Relaxed point defects in CaSc2O4 (Cmcm)

Each is one defect in a periodic cell, named by the atoms that it adds and removes. Nearby atoms may have rearranged, and its site needn't be the most stable one. Unless it was free, the lattice is the bulk crystal's, which may come from another functional.

One O vacancy (Ca14O55Sc28, charge +2), loosely relaxed in r2SCAN:
97
Lattice="0 -10.2774 0 0 0 10.3628 -10.8903 -5.1387 0" pbc="T T T"
O -9.371 -10.291 0.025
O -6.235 -10.274 0.016
O -3.103 -10.271 0.006
O -1.522 -5.151 0.025
O -7.789 -5.13 0.006
O -4.659 -5.135 0.014
Sc -0.002 -6.599 0.493
Sc -9.34 -6.498 0.732
Sc -1.553 -1.363 0.734
Sc -4.677 -11.651 0.752
Sc -7.784 -11.645 0.755
Sc -6.216 -6.511 0.751
Sc -3.11 -6.505 0.755
O -9.386 -12.979 1.14
O -6.236 -13.004 1.149
O -7.784 -7.868 1.145
O -4.657 -7.865 1.149
O -1.509 -7.841 1.141
O -3.11 -2.731 1.145
O -0.001 -2.76 1.156
O -7.891 -10.756 2.59
O -4.674 -10.786 2.59
O -1.555 -10.807 2.589
Ca -6.214 -9.132 2.589
Ca -3.11 -9.13 2.59
Ca -0.001 -9.124 2.591
Ca -9.265 -8.964 2.591
O -9.337 -5.668 2.589
O -6.218 -5.647 2.59
O -3.003 -5.615 2.589
Ca -7.784 -3.991 2.589
Ca -4.679 -3.991 2.589
Ca -1.627 -3.825 2.591
O -9.385 -12.978 4.039
O -6.236 -13.004 4.03
O -7.784 -7.868 4.035
O -4.658 -7.864 4.03
O -1.509 -7.839 4.037
O 0 -2.759 4.024
O -3.11 -2.73 4.034
Sc -4.676 -11.65 4.428
Sc -7.783 -11.645 4.424
Sc -9.339 -6.497 4.447
Sc -6.216 -6.511 4.428
Sc -3.109 -6.505 4.424
Sc -1.552 -1.361 4.446
Sc -0.002 -6.601 4.69
O -1.521 -5.148 5.149
O -9.371 -10.289 5.152
O -6.235 -10.273 5.163
O -3.103 -10.269 5.173
O -7.79 -5.129 5.174
O -4.659 -5.134 5.164
O -0.002 -0.006 5.189
Sc -9.3 -14.086 5.942
Sc -7.776 -8.899 5.931
Sc -4.678 -8.901 5.927
Sc -1.594 -8.947 5.94
Sc -6.216 -3.76 5.928
Sc -3.118 -3.76 5.931
Sc -0.002 -3.757 5.937
O -7.792 -12.684 6.315
O -9.336 -7.547 6.321
O -6.227 -7.544 6.318
O -3.102 -7.546 6.314
O -4.665 -2.405 6.318
O -1.556 -2.409 6.321
O -0.002 -7.562 6.383
Ca -3.122 -11.452 7.772
Ca -9.304 -11.433 7.773
Ca -6.22 -11.434 7.772
O -7.78 -9.764 7.771
O -4.665 -9.764 7.771
O -1.56 -9.782 7.77
Ca -7.771 -6.314 7.772
Ca -4.674 -6.293 7.771
Ca -1.589 -6.298 7.772
O -0.003 -4.655 7.771
O -9.334 -4.644 7.771
O -6.23 -4.624 7.771
O -3.112 -4.626 7.771
Ca -0.002 -1.173 7.772
O -7.792 -12.685 9.228
O -0.002 -7.563 9.163
O -9.336 -7.548 9.221
O -6.227 -7.544 9.224
O -3.102 -7.547 9.229
O -4.665 -2.405 9.224
O -1.556 -2.41 9.222
Sc -9.298 -14.088 9.601
Sc -1.595 -8.951 9.602
Sc -7.775 -8.899 9.612
Sc -4.678 -8.901 9.615
Sc -6.216 -3.761 9.614
Sc -3.118 -3.761 9.611
Sc -0.001 -3.758 9.606
O -0.002 -0.007 10.353

One O vacancy (Ca14O55Sc28, charge +1, atomic moments summing to 0.4 μB), relaxed in r2SCAN:
97
Lattice="0 -10.2774 0 0 0 10.3628 -10.8903 -5.1387 0" pbc="T T T"
O -9.356 -10.285 0.016
O -6.229 -10.276 0.008
O -3.106 -10.273 0.003
O -7.787 -5.133 0.003
O -4.664 -5.137 0.007
O -1.537 -5.146 0.015
Sc -0.002 -6.559 0.613
Sc -9.338 -6.506 0.746
Sc -1.555 -1.37 0.747
Sc -4.67 -11.652 0.751
Sc -7.779 -11.646 0.75
Sc -6.222 -6.512 0.751
Sc -3.115 -6.508 0.75
O -9.36 -12.992 1.143
O -6.229 -13.007 1.145
O -7.785 -7.873 1.144
O -4.664 -7.868 1.146
O -1.534 -7.855 1.143
O -3.108 -2.736 1.144
O -0.001 -2.746 1.151
O -7.832 -10.772 2.59
O -4.671 -10.786 2.59
O -1.555 -10.789 2.59
Ca -9.308 -9.057 2.59
Ca -6.222 -9.125 2.589
Ca -3.113 -9.123 2.59
Ca -0.002 -9.115 2.59
O -9.337 -5.649 2.59
O -6.221 -5.646 2.59
O -3.061 -5.634 2.59
Ca -7.78 -3.984 2.59
Ca -4.671 -3.985 2.59
Ca -1.586 -3.918 2.59
O -9.36 -12.992 4.037
O -6.229 -13.007 4.034
O -7.785 -7.872 4.035
O -4.664 -7.868 4.034
O -1.534 -7.854 4.037
O -3.108 -2.735 4.035
O -0.001 -2.745 4.029
Sc -4.67 -11.652 4.429
Sc -7.779 -11.646 4.429
Sc -9.338 -6.506 4.433
Sc -6.222 -6.512 4.428
Sc -3.115 -6.508 4.429
Sc -1.555 -1.369 4.433
Sc -0.002 -6.559 4.567
O -9.356 -10.284 5.163
O -6.229 -10.276 5.171
O -3.107 -10.273 5.176
O -7.787 -5.133 5.176
O -4.664 -5.137 5.173
O -1.538 -5.145 5.163
O -0.002 -0.002 5.185
Sc -9.318 -14.062 5.933
Sc -7.78 -8.903 5.93
Sc -4.674 -8.904 5.929
Sc -1.576 -8.927 5.933
Sc -6.22 -3.764 5.929
Sc -3.113 -3.765 5.93
Sc -0.002 -3.758 5.935
O -7.785 -12.683 6.318
O -9.336 -7.544 6.322
O -6.228 -7.544 6.319
O -3.108 -7.546 6.318
O -0.002 -7.543 6.342
O -4.665 -2.406 6.319
O -1.556 -2.406 6.321
Ca -9.323 -11.432 7.772
Ca -6.222 -11.437 7.771
Ca -3.116 -11.444 7.772
O -7.781 -9.768 7.771
O -4.667 -9.768 7.771
O -1.557 -9.771 7.771
Ca -7.778 -6.304 7.771
Ca -4.671 -6.297 7.771
Ca -1.57 -6.296 7.772
O -9.337 -4.631 7.771
O -6.227 -4.628 7.771
O -3.112 -4.63 7.771
O -0.002 -4.639 7.771
Ca -0.001 -1.163 7.771
O -7.785 -12.683 9.224
O -9.336 -7.544 9.221
O -6.228 -7.544 9.223
O -3.108 -7.546 9.224
O -0.002 -7.544 9.2
O -4.665 -2.406 9.223
O -1.556 -2.406 9.221
Sc -9.318 -14.063 9.609
Sc -7.78 -8.903 9.613
Sc -4.674 -8.904 9.613
Sc -1.576 -8.928 9.61
Sc -6.22 -3.764 9.613
Sc -3.113 -3.765 9.612
Sc -0.001 -3.758 9.608
O -0.002 -0.002 10.357

One Ca vacancy (Ca13O56Sc28, charge -2), loosely relaxed in r2SCAN:
97
Lattice="0 -10.2774 0 0 0 10.3628 -10.8903 -5.1387 0" pbc="T T T"
Sc -7.761 -11.634 0.744
Sc -9.364 -6.505 0.742
Sc -3.126 -6.493 0.743
Sc -1.524 -1.367 0.741
Sc -10.888 -11.754 0.83
Sc -4.642 -11.639 0.756
Sc -6.244 -6.5 0.755
O -9.266 -12.97 1.092
O -6.207 -12.99 1.135
O -10.889 -7.9 1.122
O -7.767 -7.879 1.124
O -4.679 -7.85 1.135
O -1.622 -7.83 1.091
O -3.121 -2.741 1.125
O -1.592 -10.952 2.587
O -7.751 -10.751 2.588
O -4.618 -10.754 2.587
O -10.888 -10.746 2.588
Ca -9.316 -9.085 2.588
Ca -6.16 -9.099 2.589
Ca -2.873 -9.134 2.59
O -9.295 -5.814 2.588
O -6.269 -5.617 2.587
O -3.137 -5.614 2.589
Ca -8.014 -3.996 2.589
Ca -4.727 -3.96 2.588
Ca -1.572 -3.948 2.588
O -6.207 -12.989 4.04
O -4.68 -7.848 4.04
O -9.265 -12.968 4.085
O -10.889 -7.899 4.052
O -7.768 -7.878 4.051
O -1.619 -7.832 4.083
O -3.12 -2.74 4.052
Sc 0.001 -6.615 4.347
Sc -7.759 -11.632 4.432
Sc -4.642 -11.638 4.42
Sc -9.365 -6.503 4.434
Sc -6.245 -6.499 4.421
Sc -3.121 -6.497 4.433
Sc -1.521 -1.364 4.434
O -9.32 -10.278 5.18
O -6.197 -10.264 5.185
O -3.095 -10.271 5.184
O -7.793 -5.132 5.183
O -4.688 -5.128 5.184
O -1.566 -5.135 5.181
O -10.889 -5.192 5.314
Sc -9.336 -14.042 5.917
Sc -10.886 -8.947 5.918
Sc -7.786 -8.903 5.927
Sc -4.667 -8.888 5.922
Sc -1.552 -8.902 5.915
Sc -6.218 -3.75 5.921
Sc -3.103 -3.763 5.928
O -10.888 -12.687 6.312
O -7.753 -12.672 6.338
O -9.329 -7.568 6.337
O -6.227 -7.531 6.329
O -3.133 -7.533 6.341
O -4.66 -2.391 6.329
O -1.556 -2.432 6.337
Ca -9.324 -11.45 7.77
Ca -6.212 -11.429 7.769
Ca -3.103 -11.435 7.769
O -10.888 -9.802 7.769
O -7.769 -9.779 7.769
O -4.662 -9.76 7.768
O -1.58 -9.749 7.768
Ca -7.783 -6.295 7.769
Ca -4.676 -6.289 7.769
Ca -1.562 -6.311 7.769
O -9.309 -4.611 7.769
O -6.226 -4.621 7.768
O -3.118 -4.64 7.77
Ca 0.001 -1.139 7.766
O -10.889 -12.687 9.227
O -7.754 -12.67 9.2
O -9.331 -7.567 9.2
O -6.227 -7.531 9.209
O -3.132 -7.532 9.2
O -4.66 -2.392 9.209
O -1.554 -2.431 9.201
Sc -9.337 -14.042 9.621
Sc -10.887 -8.948 9.619
Sc -7.787 -8.902 9.61
Sc -4.668 -8.888 9.615
Sc -1.552 -8.903 9.62
Sc -3.102 -3.763 9.611
Sc -6.221 -3.748 9.614
O -10.889 -5.195 10.223
O -9.319 -10.278 10.357
O -6.197 -10.264 10.354
O -3.094 -10.27 10.355
O -7.793 -5.133 10.354
O -4.691 -5.125 10.353
O -1.566 -5.137 10.357

One Ca vacancy (Ca13O56Sc28, charge -1, atomic moments summing to 0.8 μB), relaxed in r2SCAN:
97
Lattice="0 -10.2774 0 0 0 10.3628 -10.8903 -5.1387 0" pbc="T T T"
Sc -7.763 -11.625 0.744
Sc -9.367 -6.53 0.658
Sc -3.125 -6.486 0.742
Sc -1.522 -1.389 0.662
Sc -10.888 -11.758 0.838
Sc -4.643 -11.635 0.752
Sc -6.242 -6.497 0.752
O -9.263 -12.971 1.09
O -6.208 -12.984 1.138
O -10.889 -7.892 1.101
O -7.785 -7.862 1.124
O -4.676 -7.846 1.138
O -1.623 -7.83 1.09
O -3.1 -2.721 1.125
O -1.498 -10.942 2.587
O -10.888 -10.74 2.588
O -7.746 -10.746 2.588
O -4.564 -10.746 2.587
Ca -9.32 -9.082 2.588
Ca -6.155 -9.103 2.589
Ca -2.876 -9.106 2.587
O -9.384 -5.809 2.588
O -6.319 -5.61 2.588
O -3.143 -5.608 2.587
Ca -8.007 -3.966 2.59
Ca -4.733 -3.964 2.587
Ca -1.567 -3.944 2.588
O -6.209 -12.983 4.037
O -4.679 -7.845 4.037
O -3.102 -2.722 4.049
O -9.264 -12.97 4.085
O -7.788 -7.859 4.051
O -1.624 -7.83 4.085
O 0.001 -2.753 4.075
Sc -10.887 -11.758 4.338
Sc -7.763 -11.625 4.432
Sc -4.641 -11.635 4.422
Sc -6.241 -6.495 4.424
Sc -3.125 -6.486 4.433
Sc -9.363 -6.529 4.517
Sc -1.52 -1.388 4.512
O -9.321 -10.275 5.183
O -6.193 -10.259 5.174
O -3.083 -10.277 5.186
O -7.803 -5.14 5.186
O -4.696 -5.119 5.178
O -1.568 -5.138 5.182
O 0 -0.072 5.33
Sc -9.336 -14.037 5.921
Sc -7.775 -8.916 5.93
Sc -4.662 -8.887 5.923
Sc -1.552 -8.896 5.922
Sc -3.11 -3.774 5.928
Sc -0.002 -3.836 5.925
Sc -6.228 -3.746 5.924
O -10.889 -12.686 6.311
O -7.758 -12.669 6.337
O -9.332 -7.577 6.348
O -6.228 -7.532 6.322
O -3.13 -7.53 6.336
O -4.659 -2.393 6.321
O -1.558 -2.434 6.346
Ca -9.324 -11.451 7.771
Ca -6.21 -11.434 7.771
Ca -3.113 -11.429 7.769
O -7.767 -9.779 7.769
O -4.666 -9.758 7.768
O -1.581 -9.751 7.769
Ca -7.774 -6.293 7.77
Ca -4.676 -6.292 7.769
Ca -1.564 -6.312 7.769
O 0 -4.672 7.769
O -9.308 -4.614 7.768
O -6.223 -4.619 7.768
O -3.121 -4.638 7.768
Ca 0.001 -1.138 7.77
O -10.888 -12.687 9.229
O -7.757 -12.67 9.203
O -9.33 -7.577 9.191
O -6.226 -7.533 9.217
O -3.129 -7.53 9.202
O -4.658 -2.394 9.217
O -1.556 -2.436 9.192
Sc -9.334 -14.038 9.617
Sc -7.775 -8.916 9.61
Sc -4.659 -8.886 9.614
Sc -1.552 -8.897 9.617
Sc -3.11 -3.776 9.608
Sc 0.001 -3.836 9.614
Sc -6.226 -3.748 9.615
O -10.888 -5.211 10.21
O -9.32 -10.277 10.353
O -6.191 -10.261 10.359
O -3.083 -10.279 10.351
O -7.802 -5.141 10.352
O -4.694 -5.12 10.36
O -1.566 -5.137 10.355

One Sc vacancy (Ca14O56Sc27, charge -3), loosely relaxed in r2SCAN:
97
Lattice="0 -10.2774 0 0 0 10.3628 -10.8903 -5.1387 0" pbc="T T T"
O -6.193 -10.238 0.001
O -4.701 -5.1 0
Sc -4.735 -11.632 0.728
Sc -9.313 -6.502 0.729
Sc -6.157 -6.494 0.728
Sc -1.578 -1.367 0.731
Sc -7.977 -11.671 0.761
Sc -2.915 -6.53 0.759
O -9.159 -13.214 1.144
O -6.235 -13.01 1.139
O -1.734 -8.075 1.144
O -4.657 -7.871 1.139
O -7.747 -7.843 1.14
O -3.145 -2.705 1.141
O 0 -2.739 1.145
Ca -0.001 -8.928 2.384
Ca -9.353 -9.144 2.544
Ca -6.231 -9.112 2.549
Ca -4.66 -3.973 2.549
Ca -1.538 -4.006 2.547
O -7.776 -10.782 2.605
O -4.688 -10.79 2.596
O -1.534 -10.78 2.587
Ca -3.122 -9.135 2.619
O -6.205 -5.65 2.596
O -9.358 -5.64 2.586
O -3.115 -5.644 2.604
Ca -7.772 -3.995 2.618
O 0 -5.542 2.754
O -9.32 -13.004 4.045
O -6.218 -13.006 4.042
O -7.779 -7.864 4.03
O -4.674 -7.867 4.043
O -1.573 -7.867 4.044
O -3.113 -2.726 4.03
O 0 -2.717 4.049
Sc -7.79 -11.648 4.435
Sc -4.667 -11.649 4.431
Sc -9.348 -6.496 4.412
Sc -6.225 -6.51 4.431
Sc -3.102 -6.508 4.435
Sc -0.002 -6.492 4.406
Sc -1.543 -1.359 4.412
O -6.219 -10.274 5.185
O -3.117 -10.27 5.157
O -7.774 -5.13 5.157
O -4.673 -5.136 5.186
O -0.001 -0.015 5.215
O -9.31 -10.282 5.253
O -1.582 -5.141 5.252
Sc -9.351 -14.046 5.945
Sc -7.784 -8.898 5.929
Sc -4.666 -8.903 5.933
Sc -1.541 -8.907 5.945
Sc -6.227 -3.763 5.932
Sc -3.108 -3.759 5.929
Sc 0 -3.763 5.944
O -7.774 -12.685 6.331
O -0.001 -7.562 6.328
O -9.332 -7.545 6.327
O -6.217 -7.534 6.326
O -3.118 -7.547 6.331
O -4.675 -2.395 6.327
O -1.559 -2.408 6.328
Ca -9.343 -11.419 7.802
Ca -6.229 -11.428 7.785
Ca -3.113 -11.437 7.818
O -7.753 -9.752 7.756
O -4.666 -9.763 7.763
O -1.571 -9.806 7.754
Ca -7.778 -6.298 7.817
Ca -4.663 -6.288 7.785
Ca -1.549 -6.28 7.805
O -9.322 -4.667 7.754
O -6.227 -4.623 7.762
O -3.139 -4.613 7.756
O -0.001 -4.613 7.795
Ca -0.001 -1.201 7.832
O -0.002 -7.627 9.086
O -7.798 -12.649 9.201
O -9.334 -7.546 9.234
O -6.17 -7.519 9.208
O -3.095 -7.511 9.202
O -4.721 -2.381 9.207
O -1.556 -2.409 9.235
Sc -9.389 -13.99 9.611
Sc -7.76 -8.897 9.617
Sc -4.632 -8.895 9.632
Sc -1.505 -8.853 9.61
Sc -6.261 -3.755 9.631
Sc -3.132 -3.759 9.618
Sc 0 -3.931 9.738
O -3.139 -10.33 10.298
O -9.194 -10.178 10.32
O -7.753 -5.189 10.299
O -1.696 -5.04 10.316
O -0.002 -0.006 10.347

One Sc vacancy (Ca14O56Sc27, charge -2, atomic moments summing to 0.8 μB), loosely relaxed in r2SCAN:
97
Lattice="0 -10.2774 0 0 0 10.3628 -10.8903 -5.1387 0" pbc="T T T"
O -6.197 -10.241 0.004
O -4.696 -5.104 0.002
Sc -4.738 -11.638 0.736
Sc -9.32 -6.517 0.742
Sc -6.154 -6.501 0.737
Sc -1.57 -1.379 0.743
Sc -7.965 -11.666 0.751
Sc -2.926 -6.527 0.751
O -9.2 -13.197 1.114
O -6.241 -13.009 1.137
O -1.693 -8.059 1.114
O -4.65 -7.871 1.137
O -7.752 -7.846 1.146
O -3.14 -2.707 1.146
O 0 -2.749 1.155
Ca -0.001 -8.925 2.415
Ca -6.232 -9.116 2.549
Ca -4.661 -3.976 2.549
O -7.782 -10.79 2.601
O -4.676 -10.78 2.593
O -1.532 -10.769 2.586
Ca -9.354 -9.149 2.557
Ca -3.114 -9.123 2.612
O -3.109 -5.651 2.601
O -9.359 -5.63 2.585
O -6.215 -5.641 2.593
Ca -7.779 -3.984 2.609
Ca -1.538 -4.01 2.56
O -0.001 -5.578 2.763
O -6.219 -13.003 4.039
O -7.785 -7.862 4.027
O -4.673 -7.863 4.04
O -3.108 -2.725 4.027
O 0 -2.722 4.047
O -9.339 -13.002 4.071
O -1.556 -7.864 4.071
Sc -7.786 -11.647 4.437
Sc -4.665 -11.648 4.424
Sc -9.354 -6.496 4.407
Sc -6.226 -6.509 4.424
Sc -3.106 -6.507 4.438
Sc -0.001 -6.479 4.441
Sc -1.537 -1.358 4.408
O -6.221 -10.273 5.18
O -3.11 -10.264 5.162
O -7.783 -5.124 5.163
O -4.672 -5.135 5.18
O -0.001 -0.006 5.223
O -9.316 -10.285 5.258
O -1.577 -5.144 5.259
Sc -9.327 -14.061 5.942
Sc -7.786 -8.89 5.922
Sc -4.675 -8.901 5.93
Sc -1.567 -8.924 5.942
Sc -6.218 -3.761 5.93
Sc -3.108 -3.752 5.923
Sc 0 -3.753 5.949
O -7.771 -12.687 6.331
O -9.333 -7.54 6.327
O -6.221 -7.53 6.32
O -3.121 -7.549 6.332
O -4.671 -2.391 6.32
O -1.558 -2.402 6.328
O -0.003 -7.546 6.42
Ca -9.295 -11.376 7.777
Ca -6.218 -11.425 7.777
Ca -3.114 -11.445 7.814
O -4.66 -9.76 7.761
O -1.563 -9.801 7.764
O -7.732 -9.734 7.754
Ca -7.777 -6.305 7.812
Ca -4.675 -6.285 7.778
Ca -1.596 -6.235 7.78
O -9.33 -4.662 7.763
O -6.233 -4.621 7.762
O -3.16 -4.596 7.756
O -0.001 -4.616 7.798
Ca 0 -1.211 7.839
O -0.001 -7.625 8.994
O -7.8 -12.661 9.195
O -9.335 -7.546 9.238
O -6.176 -7.516 9.208
O -3.091 -7.523 9.196
O -4.715 -2.378 9.208
O -1.555 -2.408 9.239
Sc -9.306 -14.064 9.63
Sc -7.766 -8.894 9.622
Sc -4.654 -8.894 9.628
Sc -1.586 -8.927 9.629
Sc -6.239 -3.754 9.628
Sc -3.125 -3.754 9.623
Sc 0 -3.921 9.733
O -3.132 -10.327 10.296
O -9.203 -10.196 10.304
O -7.759 -5.187 10.298
O -1.688 -5.057 10.301
O 0 -0.002 10.335

One interstitial O atom (Ca14O57Sc28, charge -2), loosely relaxed in r2SCAN:
99
Lattice="0 -10.2774 0 0 0 10.3628 -10.8903 -5.1387 0" pbc="T T T"
O -3.069 -10.276 0.007
O -0.027 -10.252 0.002
O -4.637 -5.111 0
O -1.599 -5.136 0.007
Sc -4.643 -11.655 0.696
Sc -3.12 -6.514 0.743
Sc -0.022 -6.516 0.694
Sc -1.545 -1.377 0.744
Sc -7.779 -11.605 0.785
Sc -9.356 -6.429 0.784
Sc -6.197 -6.424 0.782
O -9.384 -13.012 1.138
O -6.171 -13.013 1.138
O -7.794 -9.697 1.112
O -1.594 -7.881 1.142
O -3.071 -2.743 1.143
O -10.883 -7.881 1.152
O -4.673 -7.878 1.153
O -7.774 -7.45 1.196
O -10.878 -10.81 2.583
O -4.674 -10.808 2.585
O -1.552 -10.773 2.591
Ca -6.272 -9.196 2.644
Ca -3.134 -9.124 2.571
Ca -0.017 -9.071 2.587
O -3.114 -5.634 2.59
O -9.345 -5.541 2.637
O -6.209 -5.54 2.638
Ca -1.531 -3.988 2.572
Ca -4.648 -3.93 2.587
Ca -7.778 -3.816 2.641
Ca -9.287 -9.197 2.662
O -7.769 -11.273 2.801
O -7.778 -7.873 4.048
O -1.561 -7.866 4.037
O -10.883 -7.848 4.026
O -4.672 -7.849 4.025
O -3.105 -2.728 4.037
O -9.385 -13.055 4.143
O -6.169 -13.059 4.143
Sc -10.884 -11.661 4.444
Sc -4.672 -11.663 4.444
Sc -9.327 -6.479 4.42
Sc -6.228 -6.482 4.419
Sc -3.112 -6.498 4.424
Sc -1.554 -1.361 4.424
Sc -7.775 -11.685 4.626
O -9.335 -10.263 5.205
O -6.219 -10.264 5.209
O -3.112 -10.266 5.154
O -4.648 -5.152 5.218
O -7.778 -5.148 5.233
O -1.555 -5.126 5.154
O -0.017 -0.012 5.218
Sc -4.664 -8.891 5.908
Sc -1.561 -8.906 5.935
Sc -3.106 -3.766 5.935
Sc -0.002 -3.752 5.907
Sc -9.35 -14.057 5.995
Sc -7.777 -8.873 5.986
Sc -6.206 -3.78 5.994
O -9.34 -7.531 6.327
O -6.216 -7.53 6.327
O -3.104 -7.534 6.312
O -1.561 -2.395 6.312
O -7.778 -12.748 6.443
O -0.025 -7.537 6.352
O -4.641 -2.398 6.353
O -4.6 -9.728 7.721
O -0.068 -4.59 7.718
Ca -3.105 -11.448 7.77
O -1.559 -9.782 7.76
O -7.778 -9.728 7.802
Ca -7.778 -6.311 7.832
Ca -4.66 -6.314 7.779
Ca -1.561 -6.31 7.77
O -9.35 -4.669 7.807
O -6.207 -4.668 7.808
O -3.108 -4.642 7.761
Ca -0.005 -1.177 7.78
Ca -9.358 -11.371 7.87
Ca -6.2 -11.371 7.871
O -7.778 -12.667 9.235
O -0.043 -7.585 9.191
O -9.353 -7.522 9.25
O -6.2 -7.519 9.249
O -3.095 -7.523 9.209
O -4.626 -2.441 9.192
O -1.568 -2.385 9.209
Sc -9.327 -14.019 9.626
Sc -10.888 -8.911 9.597
Sc -4.666 -8.907 9.598
Sc -1.562 -8.917 9.611
Sc -3.105 -3.774 9.611
Sc -6.231 -3.74 9.626
Sc -7.776 -8.849 9.74
O -9.604 -10.432 10.051
O -5.957 -10.424 10.064
O -7.779 -5.043 10.32

One interstitial O atom (Ca14O57Sc28, charge -1, atomic moments summing to 0.9 μB), loosely relaxed in r2SCAN:
99
Lattice="0 -10.2774 0 0 0 10.3628 -10.8903 -5.1387 0" pbc="T T T"
O -3.092 -10.283 0.002
O -1.575 -5.144 0.002
Sc -4.658 -11.656 0.707
Sc -7.777 -11.618 0.72
Sc -3.109 -6.52 0.747
Sc -0.006 -6.516 0.705
Sc -1.557 -1.382 0.747
Sc -9.373 -6.453 0.768
Sc -6.183 -6.448 0.767
O -9.356 -13.007 1.123
O -6.2 -13.008 1.123
O -1.573 -7.881 1.141
O -7.775 -7.545 1.128
O -3.092 -2.743 1.142
O -10.889 -7.885 1.155
O -4.669 -7.882 1.155
O -7.785 -9.597 1.336
O -4.663 -10.809 2.585
O -1.547 -10.776 2.589
Ca -3.114 -9.123 2.574
Ca -0.01 -9.08 2.591
O 0 -5.671 2.584
O -9.34 -5.572 2.618
O -6.217 -5.571 2.618
O -3.12 -5.637 2.589
Ca -1.553 -3.988 2.575
Ca -7.779 -3.858 2.608
Ca -4.656 -3.941 2.591
O -7.772 -11.193 2.713
Ca -9.355 -9.16 2.777
Ca -6.203 -9.16 2.768
O -1.559 -7.864 4.04
O -4.665 -7.838 4.044
O -3.107 -2.726 4.04
O -0.001 -2.7 4.044
O -9.364 -13.034 4.112
O -6.193 -13.036 4.112
O -7.778 -7.847 4.061
Sc -4.665 -11.66 4.443
Sc -9.33 -6.462 4.437
Sc -6.226 -6.462 4.437
Sc -3.109 -6.494 4.429
Sc -0.002 -6.52 4.444
Sc -1.557 -1.357 4.429
Sc -7.777 -11.689 4.582
O -3.114 -10.263 5.159
O -0.009 -10.272 5.206
O -9.331 -10.248 5.169
O -6.225 -10.248 5.172
O -7.779 -5.13 5.219
O -4.656 -5.134 5.206
O -1.553 -5.123 5.16
Sc -4.659 -8.887 5.924
Sc -1.561 -8.903 5.935
Sc -3.107 -3.765 5.936
Sc -0.007 -3.749 5.924
Sc -9.348 -14.044 5.983
Sc -7.778 -8.863 5.977
Sc -6.209 -3.767 5.982
O -9.342 -7.526 6.334
O -6.215 -7.526 6.334
O -3.104 -7.531 6.32
O -0.018 -7.535 6.344
O -4.649 -2.396 6.345
O -1.561 -2.394 6.32
O -7.778 -12.709 6.41
O -4.615 -9.741 7.735
O -0.052 -4.604 7.734
Ca -3.105 -11.448 7.773
O -1.558 -9.779 7.763
O -7.778 -9.729 7.795
Ca -7.778 -6.313 7.837
Ca -4.66 -6.309 7.783
Ca -1.561 -6.31 7.773
O -9.345 -4.662 7.793
O -6.214 -4.661 7.793
O -3.108 -4.64 7.763
Ca -0.007 -1.172 7.784
Ca -9.353 -11.386 7.852
Ca -6.202 -11.384 7.852
O -7.777 -12.684 9.213
O -9.341 -7.554 9.243
O -6.213 -7.551 9.243
O -0.031 -7.58 9.2
O -3.104 -7.536 9.216
O -4.635 -2.439 9.2
O -1.559 -2.398 9.217
Sc -9.328 -14.035 9.616
Sc -10.885 -8.919 9.604
Sc -4.668 -8.916 9.604
Sc -1.563 -8.917 9.611
Sc -6.229 -3.757 9.616
Sc -3.104 -3.775 9.61
Sc -7.776 -8.894 9.708
O -9.493 -10.422 10.082
O -6.062 -10.417 10.087
O -7.778 -5.078 10.327
O -0.02 -10.268 10.357
O -4.644 -5.128 10.356

One interstitial Ca atom (Ca15O56Sc28, charge +2), loosely relaxed in r2SCAN:
99
Lattice="0 -10.2774 0 0 0 10.3628 -10.8903 -5.1387 0" pbc="T T T"
O -6.116 -10.299 0.006
O -7.783 -5.153 0.031
O -1.595 -5.148 0.041
O -9.485 -10.385 0.091
O -3.084 -10.29 0.081
O -0.021 -10.255 0.069
O -4.679 -5.139 0.056
Sc -7.814 -11.707 0.789
Sc -4.693 -11.695 0.793
Sc -9.38 -6.496 0.799
Sc -3.093 -6.48 0.804
Sc -0.039 -6.531 0.804
Sc -1.561 -1.39 0.803
Sc -6.251 -6.489 0.853
O -9.341 -13.037 1.189
O -6.247 -13.032 1.188
O -4.671 -7.867 1.246
O -1.599 -7.896 1.186
O -0.018 -2.751 1.188
O -3.118 -2.748 1.184
O -7.79 -7.76 1.32
O -7.801 -10.785 2.598
O -4.665 -10.795 2.618
O -1.554 -10.805 2.634
Ca -6.237 -9.151 2.645
Ca -9.397 -9.135 2.616
Ca -3.081 -9.139 2.637
Ca -0.022 -9.119 2.612
O -0.049 -5.667 2.637
O -9.361 -5.623 2.645
O -3.127 -5.641 2.639
Ca -7.806 -3.989 2.62
Ca -4.663 -3.979 2.604
Ca -1.572 -3.976 2.627
O -6.222 -5.614 2.657
O -6.233 -13.042 4.048
O -4.676 -7.855 4.036
O -7.792 -7.849 4.039
O -9.347 -13.024 4.061
O -1.573 -7.885 4.08
O -3.128 -2.752 4.068
O -0.018 -2.742 4.078
Sc -7.78 -11.708 4.418
Sc -4.689 -11.697 4.429
Sc -6.24 -6.49 4.44
Sc -9.385 -6.489 4.456
Sc -3.086 -6.488 4.466
Sc -0.022 -6.531 4.451
Sc -1.566 -1.389 4.455
O -9.378 -10.284 5.121
O -6.228 -10.253 5.119
O -3.1 -10.286 5.16
O -7.785 -5.17 5.24
O -1.577 -5.146 5.225
O -0.011 -0.009 5.229
O -4.687 -5.173 5.251
Sc -7.958 -8.957 5.698
Sc -4.521 -8.949 5.709
Sc -9.343 -14.04 5.949
Sc -6.24 -3.818 5.925
Sc -1.513 -8.907 5.983
Sc -3.129 -3.765 5.959
Sc -0.069 -3.77 5.98
O -7.783 -12.705 6.327
O -9.342 -7.579 6.333
O -3.131 -7.573 6.339
O -4.69 -2.425 6.336
O -6.232 -7.596 6.352
O -0.002 -7.544 6.36
O -1.581 -2.407 6.361
O -7.792 -9.886 7.647
Ca -6.234 -11.718 7.805
Ca -9.377 -11.496 7.828
Ca -3.112 -11.483 7.814
O -10.881 -9.786 7.803
O -4.662 -9.798 7.77
O -1.6 -9.781 7.808
Ca -1.556 -6.305 7.822
Ca -7.888 -6.192 7.831
Ca -4.6 -6.203 7.815
O -9.388 -4.587 7.804
O -6.24 -4.606 7.807
O -3.083 -4.605 7.807
Ca -0.036 -1.159 7.801
Sc -6.26 -8.782 7.869
O -7.792 -12.702 9.263
O -3.115 -7.558 9.284
O -0.015 -7.561 9.259
O -6.135 -7.472 9.281
O -9.459 -7.447 9.255
O -4.68 -2.438 9.262
O -1.588 -2.402 9.26
Sc -1.513 -8.912 9.646
Sc -0.045 -3.758 9.641
Sc -9.354 -14.051 9.67
Sc -6.23 -3.818 9.696
Sc -3.119 -3.769 9.668
Ca -7.949 -8.971 9.888
Sc -4.5 -8.931 9.934
